Relaxed crystal structures

BaPd2Si2 (I4/mmm), relaxed in PBE:
{"group": "I4/mmm", "cell": {"a": 4.359, "c": 11.412}, "sites": [["Ba", "2a", 0, 0, 0], ["Pd", "4d", 0, 0.5, 0.25], ["Si", "4e", 0, 0, 0.348]]}

SrRu2Si2 (I4/mmm), no spin, relaxed in r2SCAN:
{"group": "I4/mmm", "cell": {"a": 4.245, "c": 10.181}, "sites": [["Sr", "2a", 0, 0, 0], ["Ru", "4d", 0, 0.5, 0.25], ["Si", "4e", 0, 0, 0.3513]]}

KPt2Si2 (I4/mmm), no spin, relaxed in r2SCAN:
{"group": "I4/mmm", "cell": {"a": 4.246, "c": 10.586}, "sites": [["K", "2a", 0, 0, 0], ["Pt", "4d", 0, 0.5, 0.25], ["Si", "4e", 0, 0, 0.3632]]}

EuCo2Si2 (I4/mmm), relaxed in r2SCAN:
{"group": "I4/mmm", "cell": {"a": 3.89, "c": 10.087}, "sites": [["Eu", "2a", 0, 0, 0], ["Co", "4d", 0, 0.5, 0.25], ["Si", "4e", 0, 0, 0.3636]]}

NaIr2Si2 (I4/mmm), no spin, relaxed in r2SCAN:
{"group": "I4/mmm", "cell": {"a": 4.076, "c": 9.777}, "sites": [["Na", "2a", 0, 0, 0], ["Ir", "4d", 0, 0.5, 0.25], ["Si", "4e", 0, 0, 0.3742]]}

Pt2Si (I4/mmm), no spin, relaxed in r2SCAN:
{"group": "I4/mmm", "cell": {"a": 3.945, "c": 5.952}, "sites": [["Si", "2a", 0, 0, 0], ["Pt", "4d", 0, 0.5, 0.25]]}

BaAg2Si2 (I4/mmm), no spin, relaxed in r2SCAN:
{"group": "I4/mmm", "cell": {"a": 4.577, "c": 10.391}, "sites": [["Ba", "2a", 0, 0, 0], ["Ag", "4d", 0, 0.5, 0.25], ["Si", "4e", 0, 0, 0.3859]]}
